Relaxed structures: amorphous Zn50Si30Ge10W10 oxide

A learned potential made each cell by melting and quenching, and DFT then relaxed it at 0 K.

A cell of the glass, with its volume free (Ge4O61Si11W4Zn19), relaxed in r2SCAN+rVV10:
99
Lattice="10.7738 0 0 0 10.7738 0 0 0 10.7738" pbc="T T T"
O 5.394 1.445 0.121
Si 4.584 8.707 0.147
O 3.168 9.464 0.086
Zn 9.897 3.226 0.227
O 5.643 4.469 0.411
O 4.607 7.073 0.412
Zn 9.079 8.655 0.414
O 7.776 10.193 0.545
W 6.433 2.823 0.587
O 10.653 4.972 0.747
Zn 3.815 0.451 0.87
Zn 2.801 6.132 0.873
Ge 6.364 6.222 0.864
O 1.444 7.54 1.125
O 10.577 1.718 1.226
O 7.15 7.866 1.233
O 5.248 9.584 1.429
O 7.851 5.311 1.502
O 10.588 9.615 1.632
Si 6.861 9.413 1.664
O 9.712 7.315 1.945
Ge 9.571 5.524 2.01
Si 0.354 8.164 2.152
O 6.695 2.591 2.316
O 3.177 0.957 2.638
O 5.723 6.068 2.605
Zn 10.58 0.594 2.686
O 9.236 3.826 2.802
O 2.998 5.844 2.837
O 7.282 9.904 3.143
Zn 7.059 4.3 3.198
Zn 3.284 2.818 3.487
Si 4.469 5.552 3.483
O 1.395 3.294 3.618
O 10.633 5.543 3.639
O 4.709 3.968 3.682
O 0.824 8.107 3.709
Si 2.621 0.259 3.988
O 1.037 10.748 4.039
Zn 1.63 6.387 4.106
W 10.552 3.714 4.165
O 9.852 1.884 4.254
O 3.479 9.778 4.59
Si 7.651 9.588 4.704
O 4.484 6.359 4.903
O 7.988 8.079 4.901
O 7.484 4.738 4.965
O 2.931 1.484 5.063
Zn 0.162 9.242 5.149
O 9.112 10.383 5.071
Si 9.313 1.164 5.617
Zn 7.678 6.452 5.702
O 6.54 10.34 5.656
O 10.411 3.901 5.927
O 7.841 1.764 5.956
O 1.691 6.103 6.029
O 3.014 3.681 6.059
Si 3.387 9.616 6.217
O 5.433 2.101 6.276
Zn 6.782 3.665 6.299
Si 4.629 6.754 6.455
Si 6.563 0.897 6.617
O 1.8 9.529 6.593
O 3.995 8.227 6.711
W 3.549 2.011 6.824
O 10.243 1.29 6.915
Si 2.482 4.986 6.916
O 6.138 6.823 6.938
O 10.393 8.418 6.89
O 4.043 0.128 6.969
O 3.837 5.72 7.422
Zn 1.362 7.614 7.351
O 8.631 6.405 7.519
Zn 0.742 0.045 7.719
O 2.037 1.579 7.735
Zn 10.482 3.288 7.804
O 6.952 4.014 8.112
O 1.578 4.339 8.091
Ge 9.221 8.012 8.109
O 6.677 0.813 8.166
O 7.865 9.052 8.291
O 3.916 2.947 8.445
Zn 6.379 7.748 8.585
Ge 7.989 5.205 8.745
O 9.588 4.549 9.125
O 1.64 6.999 9.107
O 0.504 10.089 9.432
O 0.493 2.601 9.539
Zn 6.98 10.427 9.549
W 2.318 3.035 9.564
O 5.481 9.039 9.629
O 9.778 7.618 9.74
Zn 0.182 5.948 9.83
O 7.069 6.309 9.851
Zn 1.535 8.623 10.147
O 2.658 1.623 10.58
O 8.026 2.717 10.593
Zn 0.358 0.626 10.668
O 2.586 4.405 10.659

A cell of the glass, with its volume free (Ge4O64Si12W4Zn20), relaxed in r2SCAN+rVV10:
104
Lattice="11.1104 0 0 0 11.1104 0 0 0 11.1104" pbc="T T T"
O 4.967 7.874 0.016
O 0.212 7.799 0.143
O 5.533 4.738 0.245
O 1.266 1.734 0.39
O 4.396 1.818 0.439
Si 1.307 3.375 0.368
O 7.914 6.301 0.402
O 0.358 10.416 0.461
Zn 5.85 0.512 0.644
O 2.57 8.935 0.575
O 2.797 3.831 0.834
Zn 9.42 3.85 0.858
Si 0.981 9.001 0.923
O 8.511 2.116 1.178
O 0.172 4.003 1.294
Ge 3.62 2.584 1.862
Ge 5.154 5.055 1.926
Zn 5.025 7.963 2.016
O 7.021 8.014 2.072
O 4.017 6.346 2.221
Ge 8.078 6.435 2.177
O 6.449 0.047 2.399
O 0.614 8.775 2.46
O 8.994 4.887 2.596
O 4.867 3.512 2.682
W 8.7 1.503 2.864
O 6.593 5.53 2.896
O 9.335 7.586 2.938
O 4.484 9.489 2.946
O 4.029 0.993 3.017
Zn 7.987 9.365 3.028
O 9.108 10.859 3.034
O 2.237 2.54 3.063
O 0.588 6.232 3.173
Zn 11.042 4.296 3.268
Si 10.934 7.648 3.326
Si 5.153 10.912 3.342
O 10.125 2.347 3.453
Zn 2.515 6.198 3.481
O 7.374 2.22 3.837
Zn 7.569 4.166 3.964
Si 2.758 1.375 4.097
O 1.868 0.07 4.269
O 2.509 7.91 4.53
O 3.445 5.155 4.766
Zn 3.936 9.128 4.812
O 11.039 8.255 4.864
O 7.249 9.329 4.864
O 5.028 10.875 4.968
O 0.434 4.002 5.114
O 6.891 6.59 5.436
O 3.259 2.026 5.506
Zn 2.307 3.856 5.484
Zn 4.814 6.103 5.571
Si 1.356 8.047 5.639
Zn 0.796 10.968 5.7
O 8.065 4.134 5.821
Zn 9.991 3.736 6.092
O 4.908 8.016 6.088
W 7.124 8.17 6.193
Zn 4.857 1.113 6.356
O 1.245 6.701 6.517
O 1.735 9.345 6.559
O 6.365 2.16 6.818
O 5.447 4.738 6.836
O 8.808 8.147 6.813
O 10.653 0.063 7.019
W 6.858 3.812 7.283
O 9.318 2.625 7.545
O 2.135 4.547 7.653
Zn 4.487 8.948 7.706
Zn 9.625 9.634 7.672
O 1.045 2.178 7.757
O 10.63 5.056 7.796
Si 1.014 5.743 7.764
O 6.456 8.862 7.872
O 4.981 11.008 8.035
O 8.159 10.971 7.988
Ge 10.507 1.51 8.052
O 7.973 5.301 8.125
Zn 1.661 9.582 8.477
Si 1.982 3.193 8.602
Si 9.386 5.284 8.883
O 10.983 8.955 8.892
O 3.441 2.59 8.961
W 6.731 10.657 8.969
O 6.423 3.582 9.115
O 1.131 6.62 9.117
O 3.291 8.676 9.141
O 1.892 0.074 9.541
O 9.638 6.788 9.458
Zn 3.747 0.714 9.587
O 10.501 0.965 9.729
Si 11.023 7.553 9.699
O 1.167 3.755 9.896
O 6.607 0.991 10.016
O 9.224 4.242 10.108
Zn 4.815 3.299 10.222
O 7.355 9.53 10.225
Zn 7.263 4.77 10.421
Si 0.712 0.52 10.577
Si 3.851 8.946 10.663
O 4.615 10.393 10.654
Zn 6.945 7.91 11.074

A cell of the glass, with its volume free (Ge4O64Si12W4Zn20), relaxed in r2SCAN+rVV10:
104
Lattice="10.9772 0 0 0 10.9772 0 0 0 10.9772" pbc="T T T"
Zn 7.557 9.767 0.106
O 8.784 2.231 0.239
O 4.976 3.968 0.343
O 3.514 8.933 0.253
Si 1.251 1.416 0.549
O 6.079 8.698 0.514
O 0.806 2.962 0.712
O 10.942 9.042 0.822
O 3.174 5.895 0.871
Zn 1.789 8.57 0.931
Si 10.182 10.457 0.914
O 2.631 1.112 1.382
Si 4.295 1.058 1.432
O 7.78 4.906 1.397
O 0.236 0.568 1.54
Ge 4.722 9.045 1.586
O 8.755 10.212 1.608
O 8.611 7.257 1.688
Zn 6.034 4.119 2.03
O 4.668 10.665 2.229
O 4.676 2.2 2.548
Zn 0.797 3.541 2.604
Si 8.285 5.932 2.569
O 4.567 7.631 2.563
O 1.228 5.38 2.829
Zn 3.189 6.127 2.843
Zn 8.566 8.751 2.925
O 2.151 9.503 2.85
O 10.087 2.756 3.233
O 4.38 4.62 3.169
Zn 1.961 0.398 3.407
O 7.229 3.193 3.433
O 9.651 5.581 3.433
O 0.346 7.775 3.394
O 6.688 9.298 3.497
O 2.302 2.775 3.648
Si 3.904 3.151 3.658
O 7.129 6.1 3.705
Si 0.168 6.182 3.761
O 8.106 0.474 3.857
W 8.587 2.252 4.031
Zn 5.795 7.545 3.992
Si 1.691 8.495 4.034
O 2.776 7.346 4.405
Si 6.899 10.523 4.522
O 0.39 0.625 4.68
O 5.668 0.512 4.844
O 8.847 8.03 4.78
O 2.908 0.696 5.219
O 4.448 2.943 5.187
O 0.54 6.066 5.324
Zn 8.057 6.182 5.413
Zn 1.569 2.171 5.529
O 1.371 9.241 5.453
O 8.678 2.47 5.772
O 5.771 7.395 5.875
Si 0.467 10.532 5.901
O 7.448 9.979 5.956
Ge 4.406 0.516 6.056
Zn 2.321 6.472 6.102
Si 8.723 8.974 6.082
O 10.001 9.911 6.293
O 0.656 3.36 6.595
O 3.301 4.906 6.558
O 8.856 5.122 6.667
Zn 10.748 5.112 6.799
W 4.515 3.707 6.97
O 6.07 4.49 6.953
Ge 4.91 8.314 7.029
O 4.534 10.013 6.988
Zn 10.055 2.582 7.176
O 1.01 0.325 7.251
O 8.444 7.975 7.337
O 4.63 1.713 7.356
O 3.323 7.643 7.464
Zn 7.81 4.419 8.115
O 0.674 6.296 8.108
O 9.645 0.948 8.231
Zn 1.763 8.146 8.38
O 6.062 8.282 8.488
Si 7.606 7.648 8.678
O 4.161 3.636 8.824
O 0.354 9.316 8.794
Ge 0.164 0.084 8.852
O 7.009 2.609 8.932
O 9.402 3.334 8.91
O 7.553 6.101 9.167
Zn 5.186 1.954 9.36
W 8.394 1.585 9.607
O 4.586 6.262 9.589
Si 0.819 5.902 9.69
O 7.283 0.193 9.793
O 1.946 4.722 9.826
O 8.433 8.336 9.923
O 1.299 0.944 9.972
Zn 4.859 8.088 10.076
Zn 10.365 8.269 10.106
O 1.308 7.345 10.29
O 9.884 10.941 10.35
W 3.756 4.974 10.463
O 10.385 5.546 10.464
Zn 10.258 3.604 10.65
Zn 8.434 6.161 10.917
O 4.906 1.121 10.97

A cell of the glass, with its volume free (Ge4O64Si12W4Zn20), relaxed in r2SCAN+rVV10:
104
Lattice="10.9611 0 0 0 10.9611 0 0 0 10.9611" pbc="T T T"
O 9.61 2.017 0.167
O 7.258 6.514 0.279
O 4.276 7.742 0.436
Zn 5.382 6.185 0.487
W 4.751 9.599 0.488
W 10.618 10.249 0.497
O 3.843 3.392 0.603
Zn 0.516 2.325 0.658
W 0.615 5.985 0.897
O 0.392 8.739 0.934
O 0.585 4.202 1.021
Zn 8.382 5.093 0.952
O 6.189 2.14 1.144
O 9.858 6.43 1.094
Zn 7.932 8.214 1.077
O 9.018 10.589 1.396
O 0.68 0.49 1.48
O 6.27 9.353 1.467
O 3.827 10.606 1.615
Zn 8.189 1.561 1.659
Si 5.002 3.103 1.685
O 5.528 4.694 1.993
O 8.495 3.533 2.075
O 1.797 6.484 2.111
O 4.314 2.665 3.07
O 8.177 8.329 3.112
O 10.567 2.393 3.34
O 8.659 5.654 3.333
Zn 6.123 10.588 3.311
Zn 3.08 10.04 3.35
Zn 8.942 10.144 3.353
O 7.721 0.681 3.472
Zn 0.756 0.864 3.526
W 9.484 3.826 3.607
Ge 5.16 5.243 3.665
O 1.842 8.693 3.729
O 5.761 6.868 3.786
O 10.497 7.559 3.8
Zn 2.479 6.807 3.862
Si 8.935 7.134 3.923
O 4.797 9.37 3.906
O 2.638 0.845 4.013
O 3.461 5.105 3.988
O 10.697 10.238 4.156
Si 3.969 1.74 4.389
O 10.863 4.884 4.409
Si 0.403 8.766 4.458
O 5.329 0.914 4.667
O 6.114 4.278 4.749
O 8.469 3.34 4.919
Ge 5.053 8.017 4.95
Zn 7.258 1.621 5.208
O 8.548 7.104 5.533
O 3.528 7.385 5.478
O 3.677 2.554 5.768
Zn 3.122 4.359 5.794
Si 0.219 4.72 6.011
O 0.502 8.409 6.026
O 6.236 8.4 6.184
O 0.173 3.117 6.261
O 1.632 5.432 6.306
O 8.944 1.325 6.381
Ge 6.206 4.209 6.49
O 6.427 2.554 6.839
O 10.021 5.394 6.904
Si 8.697 6.289 6.904
Zn 2.138 7.444 6.895
Si 10.294 1.937 7.021
O 4.674 4.942 7.054
O 0.382 0.71 7.154
O 7.383 5.325 7.234
Zn 4.747 1.436 7.298
O 6.238 10.897 7.264
Zn 0.055 9.744 7.395
Si 5.939 9.328 7.502
Zn 8.028 0.42 7.832
O 4.378 9.139 7.78
O 9.119 9.697 7.891
O 3.114 0.44 8.045
O 1.781 9.038 8.101
O 8.738 7.095 8.338
O 3.341 6.807 8.399
O 10.02 2.573 8.524
Si 3.123 9.86 8.486
Si 4.104 5.419 8.554
O 6.833 8.729 8.737
Zn 1.343 0.98 8.776
Si 8.465 8.638 8.922
O 2.956 4.35 9.001
O 4.741 2.305 9.134
O 7.778 1.566 9.371
Zn 7.324 5.625 9.393
O 5.355 5.424 9.585
Si 8.952 2.628 9.766
O 0.089 10.71 9.786
Ge 3.347 2.94 9.948
Zn 2.667 7.652 10.04
O 8.396 4.133 10.061
O 3.172 9.562 10.106
Zn 6.09 1.523 10.231
O 1.85 2.096 10.196
O 1.198 6.476 10.248
O 5.491 10.645 10.216
O 8.955 8.859 10.437

A cell of the glass, with its volume free (Ge4O64Si12W4Zn20), relaxed in r2SCAN+rVV10:
104
Lattice="10.9787 0 0 0 10.9787 0 0 0 10.9787" pbc="T T T"
Si 10.574 0.69 0.008
Zn 7.699 2.671 0.063
O 9.461 3.381 0.238
O 1.305 7.819 0.289
O 5.112 4.995 0.448
Zn 2.326 1.843 0.757
Si 0.6 9.123 0.911
Zn 8.671 7.728 1.002
O 4.881 7.537 1.063
O 9.573 6.018 1.203
O 9.796 0.707 1.413
O 1.092 4.34 1.446
W 10.263 4.39 1.47
Zn 6.002 9.176 1.502
O 10.229 8.692 1.707
O 3.5 0.958 1.796
O 6.908 2.864 1.858
O 1.55 9.831 1.99
O 6.483 0.181 2.113
Zn 2.684 4.87 2.266
O 7.483 8.285 2.57
Ge 3.067 10.498 2.647
Zn 5.984 4.534 2.715
O 4.408 9.44 2.672
O 9.761 3.713 3.011
O 4.143 3.867 2.961
Zn 10.115 10.797 3.042
W 6.667 1.583 3.15
Zn 4.297 7.575 3.23
O 2.658 6.516 3.253
O 5.891 6.304 3.356
Zn 10.096 7.67 3.358
Si 7.238 7.123 3.681
O 8.62 6.323 3.796
O 8.175 1.125 4.018
O 0.131 6.194 4.032
O 5.035 1.634 4.101
O 2.402 2.393 4.119
O 6.816 3.517 4.239
O 0.093 1.145 4.277
Si 3.943 2.885 4.252
O 2.392 10.741 4.259
O 10.05 9.391 4.381
Si 1.64 6.472 4.538
Zn 9.669 2.386 4.558
Si 1.641 1.107 4.759
O 4.535 8.319 5.139
Zn 9.603 5.506 5.245
O 7.133 7.817 5.164
O 1.966 5.16 5.439
O 1.707 7.846 5.382
Zn 8.472 9.349 5.424
O 6.666 10.141 5.64
O 4.094 3.619 5.69
O 8.986 3.702 5.738
Si 7.319 3.855 5.757
Si 5.903 8.691 5.848
Zn 0.326 9.02 5.928
O 1.858 1.134 6.354
O 6.981 5.262 6.396
Si 3.137 4.691 6.507
O 6.737 2.612 6.662
Zn 3.272 7.971 6.675
Zn 7.07 0.538 6.848
O 3.969 6.021 6.881
O 9.586 8.534 6.947
O 9.008 0.873 7.053
O 10.102 5.977 7.112
O 3.233 9.88 7.294
O 5.832 8.239 7.406
O 0.585 10.176 7.494
Si 2.017 10.943 7.495
O 2.256 4.009 7.68
Zn 0.373 4.649 7.695
Zn 5.752 5.961 7.657
Si 9.551 7.247 7.998
O 5.677 0.947 8.144
O 1.978 7.334 8.14
O 10.875 2.841 8.151
Zn 9.731 10.22 8.19
Ge 9.39 2.017 8.33
Ge 6.232 2.579 8.414
O 7.751 9.868 8.492
O 5.161 4.025 8.609
O 8.052 7.176 8.606
O 2.492 0.768 8.839
Zn 4.266 10.809 8.776
Zn 1.753 2.594 9.033
O 7.958 2.869 8.978
O 10.58 7.536 9.247
W 6.723 8.581 9.202
O 5.649 6.798 9.537
O 9.571 0.793 9.662
O 0.72 5.167 9.657
W 1.403 6.795 9.697
O 5.277 9.526 9.737
Ge 4.661 3.679 10.324
O 3.152 6.291 10.343
O 5.881 2.392 10.362
O 3.036 3.2 10.529
O 0.225 10.165 10.711
O 0.731 1.822 10.809
Si 4.699 6.535 10.839
O 7.394 8.581 10.917

A cell of the glass, with its volume free (Ge4O64Si12W4Zn20), relaxed in r2SCAN+rVV10:
104
Lattice="11.0622 0 0 0 11.0622 0 0 0 11.0622" pbc="T T T"
Zn 5.857 4.421 0.138
Zn 2.78 5.634 0.053
O 4.735 8.634 0.342
O 7.064 10.94 0.348
Zn 3.667 10.672 0.407
O 4.873 6.06 0.493
O 10.649 7.807 0.507
O 7.098 7.548 0.595
O 2.052 9.582 0.827
W 8.923 8.091 0.898
Si 5.555 7.427 1.05
O 0.168 1.171 1.172
Zn 9.649 4.655 1.542
O 4.688 0.636 1.597
Ge 6.274 0.081 1.89
O 2.355 5.631 1.887
O 8.929 6.54 1.991
O 5.755 4.076 2.078
O 8.922 9.383 2.084
Zn 4.156 5.303 2.445
Si 1.942 9.501 2.415
O 8.382 3.435 2.492
Si 0.658 1.116 2.661
O 5.278 7.317 2.669
O 6.222 9.637 2.9
Zn 1.057 6.426 2.975
O 0.708 8.59 3.046
O 1.768 11.02 3.003
O 7.259 0.906 3.095
Si 6.956 3.939 3.133
O 3.171 8.843 3.224
O 1.211 2.521 3.287
O 10.551 5.242 3.323
Zn 10.214 9.729 3.439
Zn 8.925 1.815 3.474
O 10.444 0.624 3.659
O 7.363 5.465 3.682
Ge 4.845 8.843 3.726
Ge 9.074 6.062 3.873
O 8.941 7.767 4.33
O 4.214 5.388 4.385
O 6.425 3.214 4.503
Zn 5.934 6.294 4.687
O 4.656 10.541 4.673
Zn 6.621 10.937 4.665
Si 1.73 2.698 4.828
O 1.85 6.797 4.82
O 3.095 1.844 5.016
Zn 1.413 8.617 5.13
O 1.99 4.251 5.216
O 5.123 7.994 5.228
Si 2.894 5.626 5.275
O 8.747 2.529 5.379
O 10.529 9.402 5.48
Ge 3.398 0.236 5.608
O 9.126 5.424 5.65
Si 9.069 8.668 5.69
O 7.945 9.819 5.654
O 0.541 2.213 5.817
Si 7.175 2.642 5.837
Zn 0.018 0.32 5.944
O 1.859 10.377 5.851
O 6.658 1.143 6.23
Zn 10.164 3.562 6.2
O 6.715 6.32 6.528
O 3.33 5.819 6.835
Si 8.282 6.216 6.848
Zn 4.879 7.134 7.016
O 8.964 7.701 6.983
Zn 8.044 0.012 7.136
O 6.935 3.601 7.134
O 3.788 0.307 7.308
O 9.839 0.576 7.429
O 0.087 4.576 7.528
Zn 2.085 4.575 7.667
O 3.342 8.528 7.823
O 2.948 2.963 8.111
Zn 2.309 10.294 8.062
O 8.602 5.356 8.229
Zn 5.366 0.131 8.37
O 9.007 2.851 8.4
Si 7.771 3.903 8.513
O 7.108 10.526 8.742
Si 9.9 1.519 8.78
O 5.392 7.3 8.973
O 10.912 6.97 9.107
O 0.26 2.008 9.241
W 10.861 5.244 9.259
O 0.969 10.14 9.333
O 5.276 1.822 9.351
W 4.031 8.294 9.521
O 4.158 10.155 9.607
W 3.667 2.471 9.659
O 1.501 4.914 9.744
O 9.096 0.687 9.94
O 7.016 3.974 9.872
Si 7.972 10.595 10.134
O 2.587 7.382 10.171
Zn 0.879 8.543 10.332
O 8.711 9.164 10.391
Zn 0.783 0.624 10.523
O 2.726 1.231 10.54
O 3.9 3.894 10.72
O 9.947 4.759 10.741
